Relaxed structures: Sr0.5Pb0.5GeO3/LaAlO3 on Sr0.5Pb0.5GeO3(001)

Each layer is strained to the substrate's lattice, and an alloy is one ordered cell. In a superlattice, the layers' middles were held while the interfaces relaxed.

Bulk LaAlO3, strained in its (001) plane, started from a⁻a⁻c⁻ tilts (LaAlO3), relaxed in r2SCAN:
{"group": "C2/c", "cell": {"a": 9.267, "b": 5.404, "c": 5.404, "beta": 125.63}, "sites": [["Al", "4d", 0.25, 0.25, 0.5], ["La", "4e", 0, 0.2504, 0.75], ["O", "4e", 0, 0.2117, 0.25], ["O", "8f", 0.2305, 0.497, 0.2275]]}

A superlattice of the two layers (11 Al, 13 Ge, 11 La, 72 O, 6 Pb and 7 Sr atoms), relaxed in r2SCAN:
120
Lattice="5.404 0 0 0 5.404 0 0 0 45.5712" pbc="T T T"
O 1.375 1.35 -0.001
O 1.37 4.05 -0.001
O 4.033 1.358 0.129
O 4.028 4.052 0.128
O 0.12 0 1.872
La 2.69 0.001 1.887
O 2.571 2.702 1.884
La 5.401 2.703 1.876
O 4.054 1.358 3.655
O 4.048 4.054 3.656
Al 5.39 0 3.762
Al 2.715 2.702 3.787
O 1.356 1.35 3.876
O 1.349 4.048 3.876
O 5.217 0.001 5.648
La 0.003 2.701 5.649
O 2.889 2.703 5.655
La 2.7 5.403 5.651
O 1.35 1.352 7.385
O 1.352 4.054 7.385
Al 0 0 7.532
Al 2.702 2.702 7.532
O 4.052 1.35 7.678
O 4.054 4.052 7.678
O 0.207 0 9.414
O 2.495 2.702 9.414
La 5.402 2.701 9.414
La 2.704 5.403 9.414
O 4.052 1.35 11.15
O 4.054 4.052 11.15
Al 0 0 11.297
Al 2.702 2.702 11.297
O 1.35 1.352 11.444
O 1.352 4.054 11.444
La 2.7 0.001 13.18
O 5.197 0 13.18
La 0.002 2.703 13.18
O 2.909 2.702 13.18
O 1.351 1.35 14.929
O 1.349 4.052 14.929
Al 5.396 0 15.063
Al 2.709 2.702 15.063
O 4.051 1.349 15.194
O 4.049 4.056 15.194
O 0.164 -0.001 16.942
La 0.001 2.702 16.946
O 2.542 2.702 16.942
La 2.702 0 16.963
O 4.062 1.363 18.741
O 4.062 4.04 18.741
Al 2.684 2.701 18.819
Al 0.012 5.403 18.819
O 1.326 1.372 18.914
O 1.326 4.031 18.914
La 5.4 2.701 20.646
Sr 2.698 5.403 20.67
O 2.812 2.701 20.765
O 5.313 5.403 20.766
O 1.344 1.359 22.534
O 1.344 4.044 22.535
Ge 2.709 2.701 22.617
Ge 5.395 5.403 22.617
O 4.057 1.353 22.658
O 4.057 4.049 22.658
O 0.062 0 24.53
O 2.655 2.701 24.531
Pb 5.398 2.702 24.543
Sr 2.703 5.403 24.529
Ge 0.008 0 26.447
O 4.035 1.33 26.417
Ge 2.698 2.702 26.447
O 4.035 4.073 26.417
O 1.374 1.33 26.467
O 1.374 4.074 26.467
Sr 2.705 0 28.361
O 5.388 0 28.358
O 2.719 2.702 28.358
Pb 5.403 2.702 28.368
Ge 0 0 30.273
O 1.37 1.332 30.273
O 4.035 1.333 30.274
Ge 2.702 2.702 30.273
O 1.369 4.071 30.272
O 4.034 4.072 30.273
O 0.001 0 32.185
Sr 2.702 0 32.185
Pb 0 2.702 32.185
O 2.701 2.702 32.185
Ge 0 0 34.098
O 1.37 1.332 34.098
O 4.035 1.333 34.097
Ge 2.702 2.702 34.098
O 1.369 4.071 34.098
O 4.034 4.072 34.097
Sr 2.702 0 36.01
O 5.403 0 36.01
Pb 0 2.702 36.01
O 2.703 2.702 36.01
Ge 0.003 0 37.927
O 1.37 1.332 37.908
O 4.035 1.332 37.929
Ge 2.699 2.702 37.921
O 1.369 4.071 37.908
O 4.034 4.073 37.928
O 0.028 0 39.838
Sr 2.7 0 39.833
O 2.677 2.702 39.825
Pb 5.403 2.702 39.831
O 4.03 1.336 41.714
Ge 2.708 2.702 41.735
O 4.032 4.066 41.714
Ge 5.398 0 41.768
O 1.37 1.34 41.775
O 1.372 4.067 41.775
O 5.347 0 43.639
Pb 0.011 2.701 43.622
O 2.761 2.702 43.646
Sr 2.702 0 43.652
Al 0.013 0 45.539
Ge 2.689 2.702 45.545
